Relaxed structures: Cs2HgGeSe4

A uniaxial stress strained Cs2HgGeSe4 along [110]. Positive strain is tensile. Indices refer to the conventional cell of the ordered crystal (I-42m). The atoms and the rest of the lattice relaxed, so that the only stress is the imposed one.

Cs2HgGeSe4 (I-42m), relaxed in r2SCAN (our DFT code):
{"group": "I-42m", "cell": {"a": 8.634, "c": 7.13}, "sites": [["Cs", "4c", 0, 0.5, 0], ["Ge", "2b", 0, 0, 0.5], ["Hg", "2a", 0, 0, 0], ["Se", "8i", 0.1503, 0.1503, 0.7148]]}

Cs2HgGeSe4 (I-42m), relaxed in LDA (Quantum ESPRESSO):
{"group": "I-42m", "cell": {"a": 8.284, "c": 6.948}, "sites": [["Cs", "4c", 0, 0.5, 0], ["Ge", "2b", 0, 0, 0.5], ["Hg", "2a", 0, 0, 0], ["Se", "8i", 0.1563, 0.1563, 0.7188]]}

Cs2HgGeSe4 (I-42m), relaxed in r2SCAN+rVV10+SOC (our DFT code):
{"group": "I-42m", "cell": {"a": 8.492, "c": 7.069}, "sites": [["Cs", "4c", 0, 0.5, 0], ["Ge", "2b", 0, 0, 0.5], ["Hg", "2a", 0, 0, 0], ["Se", "8i", 0.1527, 0.1527, 0.7168]]}

Cs2HgGeSe4 (I-42m), -1.2% uniaxial strain along [110], relaxed in r2SCAN (our DFT code):
{"group": "Fmm2", "cell": {"a": 12.064, "b": 12.305, "c": 7.134}, "sites": [["Cs", "8b", 0.25, 0.25, 0.002], ["Ge", "4a", 0, 0, 0.4997], ["Hg", "4a", 0, 0, 0.9991], ["Se", "8c", 0, 0.149, 0.2845], ["Se", "8d", 0.1521, 0, 0.7142]]}

Cs2HgGeSe4 (I-42m), -1.2% uniaxial strain along [110], relaxed in PBEsol (our DFT code):
{"group": "Fmm2", "cell": {"a": 11.83, "b": 12.072, "c": 7.05}, "sites": [["Cs", "8b", 0.25, 0.25, 0.0019], ["Ge", "4a", 0, 0, 0.4998], ["Hg", "4a", 0, 0, 0.999], ["Se", "8c", 0, 0.152, 0.2817], ["Se", "8d", 0.1554, 0, 0.717]]}

Cs2HgGeSe4 (I-42m), -1.2% uniaxial strain along [110], relaxed in LDA (Quantum ESPRESSO):
{"group": "Fmm2", "cell": {"a": 11.574, "b": 11.814, "c": 6.952}, "sites": [["Cs", "8b", 0.25, 0.25, 0.002], ["Ge", "4a", 0, 0, 0.4998], ["Hg", "4a", 0, 0, 0.999], ["Se", "8c", 0, 0.1547, 0.2804], ["Se", "8d", 0.1583, 0, 0.7181]]}

Cs2HgGeSe4 (I-42m), -1.2% uniaxial strain along [110], relaxed in r2SCAN+rVV10+SOC (our DFT code):
{"group": "Fmm2", "cell": {"a": 11.866, "b": 12.103, "c": 7.073}, "sites": [["Cs", "8b", 0.25, 0.25, 0.0018], ["Ge", "4a", 0, 0, 0.4998], ["Hg", "4a", 0, 0, 0.9991], ["Se", "8c", 0, 0.1513, 0.2826], ["Se", "8d", 0.1546, 0, 0.7162]]}

Cs2HgGeSe4 (I-42m), -2.4% uniaxial strain along [110], relaxed in r2SCAN (our DFT code):
{"group": "Fmm2", "cell": {"a": 11.917, "b": 12.401, "c": 7.138}, "sites": [["Cs", "8b", 0.25, 0.25, 0.0039], ["Ge", "4a", 0, 0, 0.4994], ["Hg", "4a", 0, 0, 0.9981], ["Se", "8c", 0, 0.1477, 0.2838], ["Se", "8d", 0.154, 0, 0.7136]]}

Cs2HgGeSe4 (I-42m), -2.4% uniaxial strain along [110], relaxed in PBEsol (our DFT code):
{"group": "Fmm2", "cell": {"a": 11.686, "b": 12.172, "c": 7.054}, "sites": [["Cs", "8b", 0.25, 0.25, 0.0039], ["Ge", "4a", 0, 0, 0.4996], ["Hg", "4a", 0, 0, 0.998], ["Se", "8c", 0, 0.1505, 0.281], ["Se", "8d", 0.1574, 0, 0.7163]]}

Cs2HgGeSe4 (I-42m), -2.4% uniaxial strain along [110], relaxed in LDA (Quantum ESPRESSO):
{"group": "Fmm2", "cell": {"a": 11.434, "b": 11.917, "c": 6.957}, "sites": [["Cs", "8b", 0.25, 0.25, 0.0038], ["Ge", "4a", 0, 0, 0.4997], ["Hg", "4a", 0, 0, 0.9979], ["Se", "8c", 0, 0.1531, 0.2798], ["Se", "8d", 0.1604, 0, 0.7176]]}

Cs2HgGeSe4 (I-42m), -2.4% uniaxial strain along [110], relaxed in r2SCAN+rVV10+SOC (our DFT code):
{"group": "Fmm2", "cell": {"a": 11.721, "b": 12.2, "c": 7.078}, "sites": [["Cs", "8b", 0.25, 0.25, 0.0036], ["Ge", "4a", 0, 0, 0.4996], ["Hg", "4a", 0, 0, 0.9982], ["Se", "8c", 0, 0.1499, 0.2819], ["Se", "8d", 0.1565, 0, 0.7156]]}

Cs2HgGeSe4 (I-42m), -3.6% uniaxial strain along [110], relaxed in r2SCAN (our DFT code):
{"group": "Fmm2", "cell": {"a": 11.771, "b": 12.499, "c": 7.142}, "sites": [["Cs", "8b", 0.25, 0.25, 0.0058], ["Ge", "4a", 0, 0, 0.4991], ["Hg", "4a", 0, 0, 0.9972], ["Se", "8c", 0, 0.1463, 0.2831], ["Se", "8d", 0.1559, 0, 0.7129]]}

Cs2HgGeSe4 (I-42m), -3.6% uniaxial strain along [110], relaxed in PBEsol (our DFT code):
{"group": "Fmm2", "cell": {"a": 11.542, "b": 12.274, "c": 7.059}, "sites": [["Cs", "8b", 0.25, 0.25, 0.0058], ["Ge", "4a", 0, 0, 0.4994], ["Hg", "4a", 0, 0, 0.997], ["Se", "8c", 0, 0.149, 0.2804], ["Se", "8d", 0.1594, 0, 0.7157]]}

Cs2HgGeSe4 (I-42m), -3.6% uniaxial strain along [110], relaxed in LDA (Quantum ESPRESSO):
{"group": "Fmm2", "cell": {"a": 11.293, "b": 12.02, "c": 6.962}, "sites": [["Cs", "8b", 0.25, 0.25, 0.0057], ["Ge", "4a", 0, 0, 0.4996], ["Hg", "4a", 0, 0, 0.9969], ["Se", "8c", 0, 0.1515, 0.2792], ["Se", "8d", 0.1624, 0, 0.7169]]}

Cs2HgGeSe4 (I-42m), -3.6% uniaxial strain along [110], relaxed in r2SCAN+rVV10+SOC (our DFT code):
{"group": "Fmm2", "cell": {"a": 11.577, "b": 12.299, "c": 7.083}, "sites": [["Cs", "8b", 0.25, 0.25, 0.0054], ["Ge", "4a", 0, 0, 0.4994], ["Hg", "4a", 0, 0, 0.9973], ["Se", "8c", 0, 0.1484, 0.2813], ["Se", "8d", 0.1584, 0, 0.715]]}

Cs2HgGeSe4 (I-42m), -3.6% uniaxial strain along [110], other dimensions held, relaxed in r2SCAN (our DFT code):
{"group": "Fmm2", "cell": {"a": 11.771, "b": 12.21, "c": 7.13}, "sites": [["Cs", "8b", 0.25, 0.25, 0.0035], ["Ge", "4a", 0, 0, 0.4995], ["Hg", "4a", 0, 0, 0.9983], ["Se", "8c", 0, 0.1496, 0.2834], ["Se", "8d", 0.1555, 0, 0.7143]]}

Cs2HgGeSe4 (I-42m), -3.6% uniaxial strain along [110], other dimensions held, relaxed in PBEsol (our DFT code):
{"group": "Fmm2", "cell": {"a": 11.542, "b": 11.973, "c": 7.047}, "sites": [["Cs", "8b", 0.25, 0.25, 0.0034], ["Ge", "4a", 0, 0, 0.4997], ["Hg", "4a", 0, 0, 0.9982], ["Se", "8c", 0, 0.1526, 0.2806], ["Se", "8d", 0.159, 0, 0.7171]]}

Cs2HgGeSe4 (I-42m), -3.6% uniaxial strain along [110], other dimensions held, relaxed in LDA (Quantum ESPRESSO):
{"group": "Fmm2", "cell": {"a": 11.293, "b": 11.715, "c": 6.948}, "sites": [["Cs", "8b", 0.25, 0.25, 0.0032], ["Ge", "4a", 0, 0, 0.4999], ["Hg", "4a", 0, 0, 0.9981], ["Se", "8c", 0, 0.1553, 0.2794], ["Se", "8d", 0.1619, 0, 0.7184]]}

Cs2HgGeSe4 (I-42m), -3.6% uniaxial strain along [110], other dimensions held, relaxed in r2SCAN+rVV10+SOC (our DFT code):
{"group": "Fmm2", "cell": {"a": 11.577, "b": 12.01, "c": 7.069}, "sites": [["Cs", "8b", 0.25, 0.25, 0.0032], ["Ge", "4a", 0, 0, 0.4997], ["Hg", "4a", 0, 0, 0.9983], ["Se", "8c", 0, 0.1518, 0.2814], ["Se", "8d", 0.158, 0, 0.7163]]}
